Relaxed point defects in BaCuSeF (P4/nmm)

Each is one defect in a periodic cell, named by the atoms that it adds and removes. Nearby atoms may have rearranged, and its site needn't be the most stable one. Unless it was free, the lattice is the bulk crystal's, which may come from another functional.

O in place of one F atom (Ba16Cu16F15OSe16, charge -1), loosely relaxed in r2SCAN:
64
Lattice="-8.4431 -8.4431 0 8.4431 -8.4431 0 0 -8.4431 9.1716" pbc="T T T"
F 0.99 -13.651 0.002
F -5.273 -11.618 0.032
F 3.171 -11.6 0.032
F 1.06 -5.272 0.001
F -3.091 -5.207 -0.001
Ba 1.138 -15.837 1.483
Ba -3.239 -7.39 1.485
Ba -3.158 -11.614 1.599
Ba 1.053 -11.594 1.594
Ba 5.289 -11.597 1.595
Ba 1.039 -7.391 1.567
Ba 5.3 -7.388 1.569
Ba 1.053 -3.167 1.597
Se -1.051 -17.942 3.194
Se -5.271 -13.741 3.184
Se -1.056 -13.717 3.188
Se 3.168 -13.684 3.234
Se -5.274 -9.518 3.232
Se -1.053 -9.502 3.194
Se 3.171 -9.495 3.169
Se -1.047 -5.276 3.194
Cu -1.038 -20.055 4.577
Cu 1.043 -17.926 4.594
Cu -1.011 -15.827 4.562
Cu 3.181 -15.824 4.573
Cu -7.375 -13.698 4.603
Cu -3.168 -13.695 4.606
Cu 1.043 -13.729 4.586
Cu 5.292 -13.733 4.586
Cu -5.271 -11.65 4.558
Cu -1.061 -11.615 4.578
Cu 3.174 -11.565 4.609
Cu -3.148 -9.481 4.596
Cu 1.077 -9.503 4.59
Cu 5.265 -9.508 4.585
Cu -1.089 -7.39 4.567
Cu 3.17 -7.41 4.567
Se -3.137 -15.831 5.931
Se 1.039 -7.384 5.937
Se 1.07 -20.045 5.975
Se 1.076 -15.825 5.985
Se 5.27 -15.826 5.995
Se -3.171 -11.601 5.976
Se 1.054 -11.609 5.968
Se 5.291 -11.611 5.97
Ba -1.055 -22.156 7.569
Ba 3.167 -17.958 7.598
Ba -1.041 -17.946 7.569
Ba -1.041 -13.713 7.57
Ba 3.169 -13.699 7.591
Ba -1.053 -9.504 7.572
Ba -5.274 -17.86 7.681
Ba -5.274 -13.802 7.68
F -1.042 -15.83 9.128
F 7.383 -15.829 9.129
F -3.161 -22.159 9.169
F -1.053 -20.051 9.167
F -3.093 -18.011 9.169
F 1.057 -17.941 9.169
F 5.284 -17.941 9.168
O -5.271 -15.828 9.169
F 3.171 -15.826 9.164
F -1.05 -11.609 9.166
F 0.993 -9.568 9.17
